Relaxed structures: Immm Na2PtO2(011) on R-3 CaSnF6(01-12)

6 cells of Na2PtO2(011) on 3 of CaSnF6(01-12), with [11-1] along [2-1-10]; the film is strained by −1.9% and −4.7% in the plane and +3.8% along its normal. The learned potential PET-MAD placed the film on the substrate, for up to three pairs of terminations. DFT then relaxed up to 6 Å on each side of the interface, with the rest of the substrate held and the rest of the film rigid, and the same atoms of each slab alone.

The interface (15 Ca, 90 F, 60 Na, 60 O, 30 Pt and 15 Sn atoms), relaxed in r2SCAN+rVV10:
270
Lattice="5.1763 0 0 0 17.6657 0 0 0 53.76" pbc="T T F"
F 3.514 5.85 6.888
F 3.514 11.739 6.888
F 3.514 17.627 6.888
F 1.763 3.859 8.005
F 1.763 9.747 8.005
F 1.763 15.636 8.005
F 1.031 0.696 8.069
F 1.031 6.584 8.069
F 1.031 12.473 8.069
Sn 2.648 5.557 8.576
Sn 2.648 11.445 8.576
Sn 2.648 17.334 8.576
Ca 0.065 2.577 8.692
Ca 0.065 8.466 8.692
Ca 0.065 14.354 8.692
F 3.439 1.381 9.232
F 4.184 4.454 9.197
F 3.439 7.269 9.232
F 4.184 10.342 9.197
F 3.439 13.158 9.232
F 4.184 16.231 9.197
F 1.885 5.275 10.386
F 1.885 11.163 10.386
F 1.885 17.052 10.386
F 0.814 2.3 10.743
F 0.814 8.189 10.743
F 0.814 14.077 10.743
F 4.377 0.304 11.926
F 3.591 3.021 11.934
F 4.377 6.192 11.926
F 3.591 8.909 11.934
F 4.377 12.081 11.926
F 3.591 14.798 11.934
Sn 0 2.008 12.519
Ca 2.588 4.952 12.519
Sn 0 7.896 12.519
Ca 2.588 10.84 12.519
Sn 0 13.785 12.519
Ca 2.588 16.729 12.519
F 1.595 0.998 13.108
F 0.801 3.715 13.114
F 1.595 6.887 13.108
F 0.801 9.603 13.114
F 1.595 12.776 13.108
F 0.801 15.492 13.114
F 4.382 1.703 14.304
F 4.382 7.591 14.304
F 4.382 13.48 14.304
F 3.382 4.588 14.596
F 3.382 10.476 14.596
F 3.382 16.365 14.596
F 1.787 2.576 15.786
F 0.993 5.292 15.792
F 1.787 8.464 15.786
F 0.993 11.18 15.792
F 1.787 14.353 15.786
F 0.993 17.069 15.792
Ca 0 1.338 16.381
Sn 2.588 4.283 16.381
Ca 0 7.227 16.381
Sn 2.588 10.171 16.381
Ca 0 13.116 16.381
Sn 2.588 16.06 16.381
F 3.389 0.101 16.977
F 4.183 3.273 16.971
F 3.389 5.99 16.977
F 4.183 9.162 16.971
F 3.389 11.878 16.977
F 4.183 15.051 16.971
F 1.794 3.978 18.166
F 1.794 9.866 18.166
F 1.794 15.755 18.166
F 0.794 0.974 18.459
F 0.794 6.863 18.459
F 0.794 12.751 18.459
F 4.375 4.851 19.648
F 4.375 10.739 19.648
F 4.375 16.628 19.648
F 3.581 1.678 19.654
F 3.581 7.567 19.654
F 3.581 13.455 19.654
Sn 0 0.669 20.244
Ca 2.588 3.614 20.244
Sn 0 6.558 20.244
Ca 2.588 9.502 20.244
Sn 0 12.446 20.244
Ca 2.588 15.391 20.244
F 0.741 8.337 20.689
F 0.847 2.332 20.837
F 1.617 5.568 20.769
F 0.857 14.119 20.836
F 1.56 17.291 20.866
F 1.458 11.349 21.001
F 4.227 12.342 21.939
F 4.412 0.324 22.033
F 4.452 6.304 22.047
F 3.627 3.103 22.189
F 3.446 15.16 22.325
F 3.728 9.688 22.665
F 1.861 7.516 22.992
F 1.357 4.095 23.253
F 1.924 1.304 23.419
F 1.919 13.01 23.537
Ca 5.168 11.393 23.701
Ca 0.212 0.014 23.979
Sn 2.82 3.009 23.982
Ca 0.409 6.099 24.041
F 1.364 15.784 23.976
Sn 2.928 14.569 24.13
Sn 2.883 8.594 24.433
F 1.734 10.28 24.378
F 4.609 13.578 24.37
F 3.844 4.585 24.528
F 4.276 1.805 24.667
F 3.844 16.27 24.841
F 0.869 8.029 25.349
F 4.373 11.078 25.644
F 1.974 2.588 25.705
F 1.355 5.373 25.763
F 2.683 14.23 26.033
Na 0.538 9.905 26.865
Na 4.585 12.843 27.005
Na 3.01 1.279 27.178
Na 1.272 6.975 27.241
Na 3.771 15.849 27.213
Na 2.117 4.151 27.287
O 4.824 0.147 27.905
O 2.255 8.947 28.034
O 1.337 11.887 28.037
O 0.438 14.827 28.031
O 3.963 3.102 28.123
O 3.138 6.031 28.163
Pt 1.13 16.631 28.604
Pt 0.292 1.916 28.68
Pt 3.767 7.825 28.717
Pt 2.846 10.751 28.683
Pt 1.933 13.675 28.716
Pt 4.624 4.871 28.781
O 1.845 0.753 29.224
O 4.401 9.638 29.277
O 3.496 12.554 29.301
O 2.63 15.483 29.31
O 0.979 3.695 29.364
O 0.135 6.686 29.36
Na 3.726 17.401 29.948
Na 2.861 2.666 30.042
Na 1.132 8.625 29.995
Na 0.233 11.541 29.978
Na 4.54 14.448 29.993
Na 2.002 5.633 30.072
Na 1.193 0.628 31.502
Na 4.649 6.526 31.547
Na 3.781 9.469 31.528
Na 2.901 12.406 31.53
Na 2.047 15.346 31.531
Na 0.325 3.575 31.553
O 2.24 2.552 32.222
O 1.374 5.498 32.235
O 0.523 8.448 32.207
O 4.837 11.391 32.203
O 3.972 14.334 32.207
O 3.117 17.281 32.187
Pt 3.779 1.411 32.89
Pt 2.916 4.355 32.89
Pt 2.054 7.3 32.89
Pt 1.191 10.244 32.89
Pt 0.328 13.188 32.89
Pt 4.642 16.133 32.89
O 0.123 0.253 33.583
O 4.437 3.197 33.583
O 3.574 6.141 33.583
O 2.711 9.086 33.583
O 1.849 12.03 33.583
O 0.986 14.974 33.583
Na 1.141 2.169 34.243
Na 0.278 5.114 34.243
Na 4.592 8.058 34.243
Na 3.729 11.002 34.243
Na 2.866 13.946 34.243
Na 2.003 16.891 34.243
Na 4.609 0.09 35.779
Na 3.746 3.034 35.779
Na 2.883 5.979 35.779
Na 2.02 8.923 35.779
Na 1.158 11.867 35.779
Na 0.295 14.811 35.779
O 0.451 2.007 36.439
O 4.764 4.951 36.439
O 3.902 7.896 36.439
O 3.039 10.84 36.439
O 2.176 13.784 36.439
O 1.314 16.728 36.439
Pt 1.97 0.85 37.129
Pt 1.107 3.794 37.129
Pt 0.244 6.738 37.129
Pt 4.558 9.682 37.129
Pt 3.695 12.627 37.129
Pt 2.832 15.571 37.129
O 2.627 2.636 37.822
O 1.764 5.58 37.822
O 0.902 8.524 37.822
O 0.039 11.469 37.822
O 4.353 14.413 37.822
O 3.49 17.357 37.822
Na 4.508 1.608 38.482
Na 3.645 4.552 38.482
Na 2.782 7.497 38.482
Na 1.919 10.441 38.482
Na 1.057 13.385 38.482
Na 0.194 16.329 38.482
Na 1.936 2.473 40.018
Na 1.074 5.417 40.018
Na 0.211 8.361 40.018
Na 4.524 11.306 40.018
Na 3.662 14.25 40.018
Na 2.799 17.194 40.018
O 3.818 1.446 40.678
O 2.955 4.39 40.678
O 2.092 7.334 40.678
O 1.23 10.278 40.678
O 0.367 13.223 40.678
O 4.681 16.167 40.678
Pt 0.16 0.288 41.368
Pt 4.474 3.233 41.368
Pt 3.611 6.177 41.368
Pt 2.748 9.121 41.368
Pt 1.886 12.065 41.368
Pt 1.023 15.01 41.368
O 0.818 2.074 42.061
O 5.131 5.019 42.061
O 4.269 7.963 42.061
O 3.406 10.907 42.061
O 2.543 13.851 42.061
O 1.681 16.796 42.061
Na 2.753 1.058 42.695
Na 1.89 4.002 42.695
Na 1.028 6.946 42.695
Na 0.165 9.891 42.695
Na 4.478 12.835 42.695
Na 3.616 15.779 42.695
Na 0.275 1.933 44.257
Na 4.589 4.877 44.257
Na 3.726 7.821 44.257
Na 2.863 10.765 44.257
Na 2.001 13.71 44.257
Na 1.138 16.654 44.257
O 2.223 0.922 44.897
O 1.36 3.867 44.897
O 0.497 6.811 44.897
O 4.811 9.755 44.897
O 3.948 12.699 44.897
O 3.086 15.644 44.897
Pt 2.885 2.717 45.604
Pt 2.022 5.661 45.604
Pt 1.159 8.606 45.604
Pt 0.296 11.55 45.604
Pt 4.61 14.494 45.604
Pt 3.747 17.439 45.604
O 4.394 1.563 46.324
O 3.531 4.507 46.324
O 2.669 7.451 46.324
O 1.806 10.396 46.324
O 0.943 13.34 46.324
O 0.08 16.284 46.324
Na 1.118 0.535 46.865
Na 0.255 3.479 46.865
Na 4.569 6.424 46.865
Na 3.706 9.368 46.865
Na 2.844 12.312 46.865
Na 1.981 15.257 46.865

The strained slab of Immm Na2PtO2(011) alone (60 Na, 60 O and 30 Pt atoms), relaxed in r2SCAN+rVV10:
150
Lattice="5.1763 0 0 0 17.6657 0 0 0 33.6" pbc="T T F"
Na 2.837 1.264 7.053
Na 1.975 4.208 7.053
Na 1.112 7.152 7.053
Na 0.249 10.096 7.053
Na 4.563 13.041 7.053
Na 3.7 15.985 7.053
O 4.73 0.234 7.578
O 3.868 3.178 7.578
O 3.005 6.122 7.578
O 2.143 9.066 7.578
O 1.28 12.011 7.578
O 0.417 14.955 7.577
Pt 0.212 2.028 8.283
Pt 4.526 4.972 8.283
Pt 3.663 7.917 8.283
Pt 2.8 10.861 8.283
Pt 1.937 13.805 8.283
Pt 1.075 16.749 8.283
O 1.731 0.877 9.008
O 0.869 3.821 9.008
O 0.006 6.766 9.008
O 4.32 9.71 9.008
O 3.457 12.655 9.008
O 2.594 15.599 9.008
Na 2.812 2.81 9.666
Na 1.95 5.754 9.666
Na 1.087 8.699 9.666
Na 0.224 11.644 9.666
Na 4.538 14.588 9.666
Na 3.675 17.531 9.666
Na 1.182 0.729 11.216
Na 0.319 3.673 11.215
Na 4.633 6.617 11.216
Na 3.77 9.561 11.215
Na 2.908 12.505 11.216
Na 2.045 15.45 11.215
O 2.243 2.654 11.874
O 1.38 5.598 11.874
O 0.518 8.543 11.874
O 4.832 11.487 11.874
O 3.969 14.431 11.874
O 3.106 17.375 11.874
Pt 3.777 1.509 12.555
Pt 2.914 4.453 12.555
Pt 2.051 7.397 12.555
Pt 1.189 10.341 12.555
Pt 0.326 13.286 12.555
Pt 4.64 16.23 12.555
O 0.121 0.35 13.248
O 4.435 3.295 13.248
O 3.572 6.239 13.248
O 2.709 9.183 13.248
O 1.846 12.128 13.248
O 0.984 15.072 13.248
Na 1.139 2.267 13.908
Na 0.276 5.211 13.908
Na 4.59 8.155 13.908
Na 3.727 11.1 13.908
Na 2.864 14.044 13.908
Na 2.001 16.988 13.908
Na 4.606 0.188 15.444
Na 3.744 3.132 15.444
Na 2.881 6.076 15.444
Na 2.018 9.02 15.444
Na 1.156 11.965 15.444
Na 0.293 14.909 15.444
O 0.449 2.105 16.104
O 4.762 5.049 16.104
O 3.9 7.993 16.104
O 3.037 10.937 16.104
O 2.174 13.882 16.104
O 1.311 16.826 16.104
Pt 1.968 0.947 16.794
Pt 1.105 3.892 16.794
Pt 0.242 6.836 16.794
Pt 4.556 9.78 16.794
Pt 3.693 12.724 16.794
Pt 2.83 15.669 16.794
O 2.625 2.733 17.487
O 1.762 5.678 17.487
O 0.9 8.622 17.487
O 0.037 11.566 17.487
O 4.351 14.51 17.487
O 3.488 17.455 17.487
Na 4.505 1.706 18.147
Na 3.643 4.65 18.147
Na 2.78 7.594 18.147
Na 1.917 10.538 18.147
Na 1.055 13.483 18.147
Na 0.192 16.427 18.147
Na 1.934 2.57 19.683
Na 1.072 5.515 19.683
Na 0.209 8.459 19.683
Na 4.522 11.403 19.683
Na 3.66 14.348 19.683
Na 2.797 17.292 19.683
O 3.816 1.543 20.343
O 2.953 4.487 20.343
O 2.09 7.432 20.343
O 1.228 10.376 20.343
O 0.365 13.32 20.343
O 4.678 16.265 20.343
Pt 0.158 0.386 21.033
Pt 4.472 3.33 21.033
Pt 3.609 6.274 21.033
Pt 2.746 9.219 21.033
Pt 1.883 12.163 21.033
Pt 1.021 15.107 21.033
O 0.816 2.172 21.726
O 5.129 5.116 21.726
O 4.267 8.061 21.726
O 3.404 11.005 21.726
O 2.541 13.949 21.726
O 1.678 16.893 21.726
Na 2.751 1.155 22.36
Na 1.888 4.1 22.36
Na 1.025 7.044 22.36
Na 0.163 9.988 22.36
Na 4.476 12.932 22.36
Na 3.613 15.877 22.36
Na 0.273 2.03 23.922
Na 4.587 4.974 23.922
Na 3.724 7.919 23.922
Na 2.861 10.863 23.922
Na 1.999 13.807 23.922
Na 1.136 16.752 23.922
O 2.221 1.02 24.563
O 1.358 3.964 24.563
O 0.495 6.909 24.563
O 4.809 9.853 24.563
O 3.946 12.797 24.563
O 3.083 15.741 24.563
Pt 2.882 2.815 25.269
Pt 2.02 5.759 25.269
Pt 1.157 8.703 25.269
Pt 0.294 11.648 25.269
Pt 4.608 14.592 25.269
Pt 3.745 17.536 25.269
O 4.392 1.66 25.989
O 3.529 4.605 25.989
O 2.667 7.549 25.989
O 1.804 10.493 25.989
O 0.941 13.438 25.989
O 0.078 16.382 25.989
Na 1.116 0.633 26.53
Na 0.253 3.577 26.53
Na 4.567 6.521 26.53
Na 3.704 9.466 26.53
Na 2.841 12.41 26.53
Na 1.979 15.354 26.53
